Relaxed surfaces of ScHfRe3Al (R3m)

Miller indices refer to the conventional cell with roughly a = 5.2 Å, c = 12.9 Å. A slab's termination, or an adsorbate's site, needn't be the most stable one. Unless it was free, the lattice is the bulk crystal's, which may come from another functional.

A (0001) slab (8 Al, 8 Hf, 24 Re and 8 Sc atoms), relaxed in r2SCAN with the first 26 atoms held:
48
Lattice="5.2207 0 0 0 9.0426 0 0 0 32.2594" pbc="T T F"
Al 0 3.014 11.815
Al 2.61 7.535 11.815
Sc 0 0 12.376
Sc 2.61 4.521 12.376
Re 2.61 0 13.964
Re 1.305 2.261 13.964
Re 3.916 2.261 13.964
Re 0 4.521 13.964
Re 1.305 6.782 13.964
Re 3.916 6.782 13.964
Hf 0 0 15.518
Hf 2.61 4.521 15.518
Al 2.61 1.507 16.13
Al 0 6.028 16.13
Sc 0 3.014 16.691
Sc 2.61 7.535 16.691
Re 1.305 0.754 18.279
Re 3.916 0.754 18.279
Re 2.61 3.014 18.279
Re 1.305 5.275 18.279
Re 3.916 5.275 18.279
Re 0 7.535 18.279
Hf 0 3.014 19.833
Hf 2.61 7.535 19.833
Al 0 0 20.445
Al 2.61 4.521 20.445
Al 0 9.035 7.461
Sc 2.61 1.511 8.159
Sc 0 6.028 8.216
Re 0 1.507 9.639
Re 1.324 3.786 9.677
Re 3.896 3.786 9.677
Re 2.61 6.003 9.692
Re 1.292 8.291 9.66
Re 3.929 8.291 9.66
Hf 2.61 1.532 11.206
Hf 0 6.003 11.237
Sc 2.61 1.526 20.959
Sc 0 6.01 20.995
Re 0 1.543 22.562
Re 1.283 3.749 22.59
Re 3.938 3.749 22.59
Re 2.61 6.019 22.617
Re 1.315 8.293 22.585
Re 3.906 8.293 22.585
Hf 2.61 1.473 23.922
Hf 0 6.068 23.981
Al 2.61 7.543 24.796

A (0001) slab (4 Al, 4 Hf, 12 Re and 4 Sc atoms), relaxed in r2SCAN with the first 12 atoms held:
24
Lattice="5.2207 0 0 -2.6104 4.5213 0 0 0 31.6985" pbc="T T F"
Sc 0 3.014 11.815
Re 1.305 0.754 13.404
Re 3.916 0.754 13.404
Re 2.61 3.014 13.404
Hf 0 3.014 14.957
Al 0 0 15.569
Sc 2.61 1.507 16.13
Re 0 1.507 17.718
Re -1.305 3.768 17.718
Re 1.305 3.768 17.718
Hf 2.61 1.507 19.272
Al 0 3.014 19.884
Sc 0 0 7.681
Re -1.288 2.271 9.099
Re 1.288 2.271 9.099
Re 0 4.501 9.099
Hf 0 0 10.663
Al 2.61 1.507 11.243
Sc 0 0 20.426
Re 2.61 0.014 22.024
Re 1.318 2.253 22.024
Re 3.903 2.253 22.024
Hf 0 0 23.445
Al 2.61 1.507 24.223

A (01-15) slab (5 Al, 5 Hf, 15 Re and 5 Sc atoms), relaxed in r2SCAN with the first 12 atoms held:
30
Lattice="5.2207 0 0 2.6104 8.6834 0 0 0 25.3347" pbc="T T F"
Sc 2.61 0.048 10.615
Re 1.305 2.799 10.87
Re 3.916 2.799 10.87
Al 2.61 7.145 10.877
Hf 5.221 5.533 11.095
Re 5.221 0.837 11.993
Sc 2.61 4.808 12.861
Al 5.221 3.221 13.123
Re 3.916 7.559 13.117
Re 6.526 7.559 13.117
Hf 2.61 1.609 13.341
Re 5.221 5.597 14.24
Re 5.221 8.535 7.723
Sc 5.221 4.025 8.416
Al 2.61 2.279 8.582
Re 3.921 6.715 8.721
Re 6.52 6.715 8.721
Hf 5.221 0.666 8.94
Re 2.61 4.717 9.721
Sc 5.221 0.841 15.085
Re 1.308 3.643 15.397
Re 3.913 3.643 15.397
Al 5.221 7.965 15.383
Hf 2.61 6.405 15.566
Re 2.61 1.654 16.529
Sc 5.221 5.699 17.295
Re 3.839 8.386 17.512
Re 6.602 8.386 17.512
Hf 5.221 2.329 17.688
Al 2.61 4.085 17.716

A (10-17) slab (6 Al, 6 Hf, 18 Re and 6 Sc atoms), relaxed in r2SCAN with the first 14 atoms held:
36
Lattice="5.2207 0 0 -2.6104 11.3979 0 0 0 24.9957" pbc="T T F"
Re 0 4.186 10.649
Hf 0 8.959 10.923
Al 2.61 0.582 11.498
Re -1.305 6.278 11.505
Re 1.305 6.278 11.505
Sc 2.61 3.584 12.12
Re 2.61 8.37 12.361
Hf 0 1.745 12.635
Al 0 4.767 13.209
Re -1.305 10.463 13.217
Re 1.305 10.463 13.217
Sc 0 7.769 13.831
Re 2.61 1.157 14.072
Hf 2.61 5.93 14.346
Hf 0 0.526 7.713
Al 0 3.72 8.045
Re -1.318 9.44 8.189
Re 1.318 9.44 8.189
Sc 0 6.735 8.722
Re 0 11.396 8.99
Hf 2.61 4.697 9.32
Al 2.61 7.804 9.739
Re 1.299 2.107 9.773
Re 3.921 2.107 9.773
Sc 2.61 10.76 10.473
Al 2.61 8.937 14.898
Re 1.311 3.228 14.963
Re 3.91 3.228 14.963
Sc 0 0.516 15.553
Re 0 5.324 15.782
Hf 0 9.986 15.978
Re -1.279 7.393 16.549
Re 1.279 7.393 16.549
Al 2.61 1.563 16.657
Sc 2.61 4.788 17.132
Re 2.61 9.349 17.352

A (01-12) slab (4 Al, 4 Hf, 12 Re and 4 Sc atoms), relaxed in r2SCAN with the first 9 atoms held:
24
Lattice="5.2207 0 0 0 5.2634 0 0 0 28.9162" pbc="T T F"
Hf 2.61 3.95 12.096
Re 1.305 1.382 13.06
Re 3.916 1.382 13.06
Sc 0 4.048 14.003
Re 2.61 0.087 14.913
Al 2.61 2.725 14.917
Hf 0 1.36 15.803
Re 1.305 4.056 16.766
Re 3.916 4.056 16.766
Al 2.61 2.615 7.488
Re 2.61 0.025 7.72
Hf 0 1.334 8.483
Re 1.272 3.982 9.333
Re 3.948 3.982 9.333
Sc 2.61 1.37 10.27
Al 0 0.026 11.233
Re 0 2.651 11.203
Sc 2.61 1.434 17.71
Al 0 0.137 18.642
Re 0 2.766 18.664
Hf 2.61 4.056 19.461
Re 1.371 1.491 20.431
Re 3.85 1.491 20.431
Sc 0 4.207 21.291
